Relaxed structures: Cmcm YGe(111) on Fd-3m Si(110)

2 cells of YGe(111) on 3 of Si(110), with [11-2] along [1-1-2]; the film is strained by +1.9% and −4.7% in the plane and +0.6% along its normal. The learned potential PET-MAD placed the film on the substrate, for up to three pairs of terminations. DFT then relaxed up to 6 Å on each side of the interface, with the rest of the substrate held and the rest of the film rigid, and the same atoms of each slab alone.

The interface (20 Ge, 6 H, 72 Si and 20 Y atoms), relaxed in r2SCAN+rVV10:
118
Lattice="3.8403 5.431 0 -7.6806 5.431 0 0 0 50.4" pbc="T T F"
H 0.008 2.223 6.957
H -5.749 4.58 6.956
H -1.909 4.58 6.956
H 1.932 4.58 6.956
H -3.832 7.654 6.957
H 0.008 7.654 6.957
Si 0.008 1.355 8.173
Si -5.753 5.451 8.172
Si -1.913 5.451 8.172
Si 1.927 5.451 8.172
Si -3.832 6.786 8.173
Si 0.008 6.786 8.173
Si -3.835 2.723 10.073
Si 0.006 2.723 10.073
Si -5.754 4.077 10.071
Si -1.914 4.077 10.071
Si 1.927 4.077 10.071
Si -3.835 8.154 10.073
Si 0.004 1.359 11.985
Si -5.758 5.435 11.986
Si -1.918 5.435 11.986
Si 1.922 5.435 11.986
Si -3.836 6.79 11.985
Si 0.004 6.79 11.985
Si -3.84 2.716 13.9
Si 0 2.716 13.9
Si -5.76 4.073 13.9
Si -1.92 4.073 13.9
Si 1.92 4.073 13.9
Si -3.84 8.146 13.9
Si 0 1.358 15.82
Si -5.76 5.431 15.82
Si -1.92 5.431 15.82
Si 1.92 5.431 15.82
Si -3.84 6.789 15.82
Si 0 6.789 15.82
Si -3.84 2.716 17.74
Si 0 2.716 17.74
Si -5.76 4.073 17.74
Si -1.92 4.073 17.74
Si 1.92 4.073 17.74
Si -3.84 8.146 17.74
Si 0 1.358 19.66
Si -5.76 5.431 19.66
Si -1.92 5.431 19.66
Si 1.92 5.431 19.66
Si -3.84 6.789 19.66
Si 0 6.789 19.66
Si -3.84 2.716 21.58
Si 0 2.716 21.58
Si -5.76 4.073 21.58
Si -1.92 4.073 21.58
Si 1.92 4.073 21.58
Si -3.84 8.146 21.58
Si 0 1.358 23.5
Si -5.76 5.431 23.5
Si -1.92 5.431 23.5
Si 1.92 5.431 23.5
Si -3.84 6.789 23.5
Si 0 6.789 23.5
Si -3.864 2.732 25.413
Si 0.026 2.736 25.418
Si -1.92 4.061 25.425
Si 1.948 4.083 25.409
Si -3.864 8.092 25.438
Si -1.97 9.485 25.428
Si -1.911 5.427 27.343
Si 1.96 5.533 27.257
Si -3.911 6.671 27.339
Si 0.007 6.795 27.316
Si 0.03 1.459 27.384
Si -5.85 5.331 27.41
Si 2.022 4.202 29.145
Si -4.004 7.984 29.241
Si -1.987 4.075 29.272
Si 0.015 8.037 29.3
Si -1.995 9.307 29.321
Si 0.118 2.772 29.404
Ge 2.846 5.357 31.171
Y -5.759 6.113 31.2
Ge -2.851 5.326 31.251
Y -0.016 5.841 31.263
Y -3.09 8.272 31.949
Y -1.23 2.741 32.002
Ge -4.124 3.376 32.272
Ge 1.62 3.445 32.348
Ge -5.502 4.775 33.993
Ge 0.237 4.745 34.078
Y -2.631 5.286 34.193
Y 3.116 5.294 34.178
Y -5.733 7.53 34.866
Y 0.013 7.544 34.873
Ge -0.968 2.661 34.992
Ge -2.874 8.11 34.975
Ge -2.368 4.044 36.865
Ge -4.288 9.475 36.865
Y -5.275 4.607 37.017
Y 0.485 4.607 37.017
Y -0.676 1.409 37.666
Y -2.596 6.84 37.666
Ge -5.502 7.401 37.818
Ge 0.259 7.401 37.818
Ge 0.796 3.34 39.687
Ge -1.124 8.771 39.687
Y -2.106 3.885 39.839
Y -4.026 9.316 39.839
Y -5.203 6.142 40.475
Y 0.558 6.142 40.475
Ge -0.428 1.269 40.602
Ge -2.348 6.7 40.602
Y 1.061 3.225 42.612
Y -0.86 8.656 42.612
Ge -1.813 2.584 42.65
Ge -3.733 8.015 42.65
Y -2.13 5.492 43.247
Y 3.63 5.492 43.247
Ge -5.094 6.066 43.479
Ge 0.667 6.066 43.479

The strained slab of Cmcm YGe(111) alone (20 Ge and 20 Y atoms), relaxed in r2SCAN+rVV10:
40
Lattice="3.8403 5.431 0 -7.6806 5.431 0 0 0 25.6" pbc="T T F"
Ge -2.772 5.311 6.641
Ge 2.989 5.311 6.641
Y -5.719 5.896 6.896
Y 0.041 5.896 6.896
Ge -4.138 3.37 7.448
Ge 1.622 3.37 7.449
Y -1.236 2.739 7.543
Y -3.156 8.17 7.543
Ge -5.541 4.724 9.55
Ge 0.22 4.724 9.549
Y -2.69 5.258 9.643
Y 3.07 5.258 9.643
Y -5.78 7.525 10.282
Y -0.02 7.525 10.282
Ge -1.005 2.628 10.459
Ge -2.925 8.059 10.459
Ge -2.393 3.99 12.322
Ge -4.313 9.421 12.322
Y -5.3 4.553 12.474
Y 0.46 4.553 12.474
Y -0.701 1.355 13.123
Y -2.621 6.786 13.123
Ge -5.527 7.348 13.275
Ge 0.234 7.348 13.275
Ge 0.771 3.286 15.143
Ge -1.149 8.717 15.143
Y -2.131 3.832 15.295
Y -4.051 9.263 15.295
Y -5.228 6.088 15.932
Y 0.533 6.088 15.932
Ge -0.453 1.215 16.058
Ge -2.373 6.646 16.058
Ge -1.838 2.53 18.107
Y 1.036 3.171 18.069
Ge -3.758 7.961 18.107
Y -0.885 8.602 18.069
Y -2.155 5.438 18.704
Y 3.605 5.438 18.704
Ge -5.119 6.013 18.936
Ge 0.642 6.013 18.936
